Relaxed structures: Ni(111) on TiO2(110) (brookite structure)

The metal film is strained to fit the substrate, and the learned potential PET-MAD placed it. DFT then relaxed the substrate's upper half and the film's two nearest planes, with the rest of the film rigid.

The substrate's slab alone (64 O and 32 Ti atoms), relaxed in r2SCAN+rVV10:
96
Lattice="-10.5028 0 0 0 -10.8867 0 0 0 26.5887" pbc="T T F"
O -6.05 -8.912 5.5
O -6.05 -3.469 5.5
O -0.985 -7.165 5.784
O -0.985 -1.721 5.784
O -8.752 -6.573 5.97
O -8.752 -1.13 5.97
O -8.629 -9.022 6.11
O -3.241 -5.685 6.058
O -8.629 -3.579 6.11
O -3.241 -0.241 6.058
Ti -4.798 -10.09 6.253
Ti -7.122 -7.703 6.277
Ti -4.798 -4.647 6.253
Ti -7.122 -2.26 6.277
O -0.433 -9.893 6.458
O -3.63 -8.641 6.528
O -6.075 -6.177 6.454
O -0.433 -4.45 6.458
O -3.63 -3.197 6.528
O -6.075 -0.733 6.454
Ti -10.172 -7.952 6.616
Ti -10.172 -2.508 6.616
Ti -1.69 -5.804 6.922
Ti -1.69 -0.36 6.922
Ti -9.16 -10.578 7.065
Ti -9.16 -5.135 7.065
O -10.273 -6.454 7.96
O -10.273 -1.01 7.96
O -5.045 -9.988 8.089
O -5.045 -4.544 8.089
O -7.306 -7.663 8.161
O -7.306 -2.22 8.161
Ti -3.477 -8.562 8.275
Ti -3.477 -3.119 8.275
O -7.833 -10.378 8.415
O -1.94 -7.458 8.383
O -7.833 -4.935 8.415
O -1.94 -2.015 8.383
O -9.879 -8.88 8.496
O -9.879 -3.437 8.496
O -2.271 -10.222 8.569
Ti -6.151 -5.982 8.569
O -2.271 -4.778 8.569
Ti -6.151 -0.538 8.569
O -4.761 -7.26 8.73
O -4.761 -1.816 8.73
Ti -8.133 -8.681 9.537
Ti -0.387 -7.649 9.452
Ti -8.133 -3.237 9.537
Ti -0.387 -2.206 9.452
O -3.758 -9.068 10.261
O -3.758 -3.625 10.261
Ti -2.367 -10.345 10.422
O -6.245 -6.103 10.422
Ti -2.367 -4.902 10.422
O -6.245 -0.66 10.422
O -9.143 -7.447 10.493
O -9.143 -2.004 10.493
O -6.58 -8.866 10.607
O -0.686 -5.949 10.575
O -6.58 -3.423 10.607
O -0.686 -0.506 10.575
Ti -5.041 -7.764 10.715
Ti -5.041 -2.321 10.715
O -1.213 -8.663 10.83
O -1.213 -3.22 10.83
O -3.473 -6.34 10.902
O -3.473 -0.897 10.902
O -8.748 -9.874 11.029
O -8.748 -4.431 11.029
Ti -9.863 -5.748 11.924
Ti -9.863 -0.304 11.924
Ti -6.827 -10.522 12.069
Ti -6.827 -5.079 12.069
Ti -8.847 -8.372 12.373
Ti -8.847 -2.929 12.373
O -2.442 -10.151 12.536
O -4.887 -7.687 12.464
O -8.085 -6.434 12.53
O -2.442 -4.707 12.536
O -4.887 -2.244 12.464
O -8.085 -0.991 12.53
Ti -1.395 -8.624 12.715
Ti -3.719 -6.238 12.739
Ti -1.395 -3.18 12.715
Ti -3.719 -0.794 12.739
O -5.277 -10.643 12.934
O -10.391 -7.304 12.879
O -5.277 -5.2 12.934
O -10.391 -1.861 12.879
O -10.268 -9.753 13.019
O -10.268 -4.31 13.019
O -7.532 -9.163 13.206
O -7.532 -3.719 13.206
O -2.467 -7.416 13.494
O -2.467 -1.972 13.494

The strained film alone (92 Ni atoms), relaxed in r2SCAN+rVV10:
92
Lattice="-10.5028 0 0 0 -10.8867 0 0 0 26.5887" pbc="T T F"
Ni -0.276 -10.762 15.694
Ni -6.669 -10.289 15.694
Ni -2.559 -9.816 15.694
Ni -8.952 -9.342 15.694
Ni -4.842 -8.869 15.694
Ni -0.732 -8.396 15.694
Ni -7.125 -7.922 15.694
Ni -3.016 -7.449 15.694
Ni -9.409 -6.976 15.694
Ni -5.299 -6.503 15.694
Ni -1.189 -6.029 15.694
Ni -7.582 -5.556 15.694
Ni -3.472 -5.082 15.694
Ni -9.865 -4.609 15.694
Ni -5.755 -4.136 15.694
Ni -1.646 -3.662 15.694
Ni -8.039 -3.189 15.694
Ni -3.929 -2.716 15.694
Ni -10.322 -2.242 15.694
Ni -6.212 -1.769 15.694
Ni -2.102 -1.296 15.694
Ni -8.495 -0.822 15.694
Ni -4.385 -0.349 15.694
Ni -1.655 -10.872 17.703
Ni -8.048 -10.398 17.703
Ni -3.938 -9.925 17.703
Ni -10.331 -9.452 17.703
Ni -6.221 -8.978 17.703
Ni -2.112 -8.505 17.703
Ni -8.505 -8.032 17.703
Ni -4.395 -7.558 17.703
Ni -0.285 -7.085 17.703
Ni -6.678 -6.612 17.703
Ni -2.568 -6.138 17.703
Ni -8.961 -5.665 17.703
Ni -4.851 -5.191 17.703
Ni -0.742 -4.718 17.703
Ni -7.135 -4.245 17.703
Ni -3.025 -3.772 17.703
Ni -9.418 -3.298 17.703
Ni -5.308 -2.825 17.703
Ni -1.198 -2.352 17.703
Ni -7.591 -1.878 17.703
Ni -3.481 -1.405 17.703
Ni -9.874 -0.932 17.703
Ni -5.765 -0.458 17.703
Ni -9.43 -10.51 19.724
Ni -5.32 -10.037 19.724
Ni -1.21 -9.564 19.724
Ni -7.603 -9.091 19.724
Ni -3.493 -8.617 19.724
Ni -9.886 -8.144 19.724
Ni -5.777 -7.67 19.724
Ni -1.667 -7.197 19.724
Ni -8.06 -6.724 19.724
Ni -3.95 -6.25 19.724
Ni -10.343 -5.777 19.724
Ni -6.233 -5.304 19.724
Ni -2.123 -4.83 19.724
Ni -8.517 -4.357 19.724
Ni -4.407 -3.884 19.724
Ni -0.297 -3.41 19.724
Ni -6.69 -2.937 19.724
Ni -2.58 -2.464 19.724
Ni -8.973 -1.99 19.724
Ni -4.863 -1.517 19.724
Ni -0.753 -1.044 19.724
Ni -7.146 -0.57 19.724
Ni -3.037 -0.097 19.724
Ni -0.297 -10.668 21.725
Ni -6.69 -10.195 21.725
Ni -2.58 -9.722 21.725
Ni -8.973 -9.248 21.725
Ni -4.863 -8.775 21.725
Ni -0.754 -8.302 21.725
Ni -7.147 -7.828 21.725
Ni -3.037 -7.355 21.725
Ni -9.43 -6.881 21.725
Ni -5.32 -6.408 21.725
Ni -1.21 -5.935 21.725
Ni -7.603 -5.462 21.725
Ni -3.493 -4.988 21.725
Ni -9.886 -4.515 21.725
Ni -5.777 -4.041 21.725
Ni -1.667 -3.568 21.725
Ni -8.06 -3.095 21.725
Ni -3.95 -2.621 21.725
Ni -10.343 -2.148 21.725
Ni -6.233 -1.675 21.725
Ni -2.123 -1.201 21.725
Ni -8.517 -0.728 21.725
Ni -4.407 -0.255 21.725
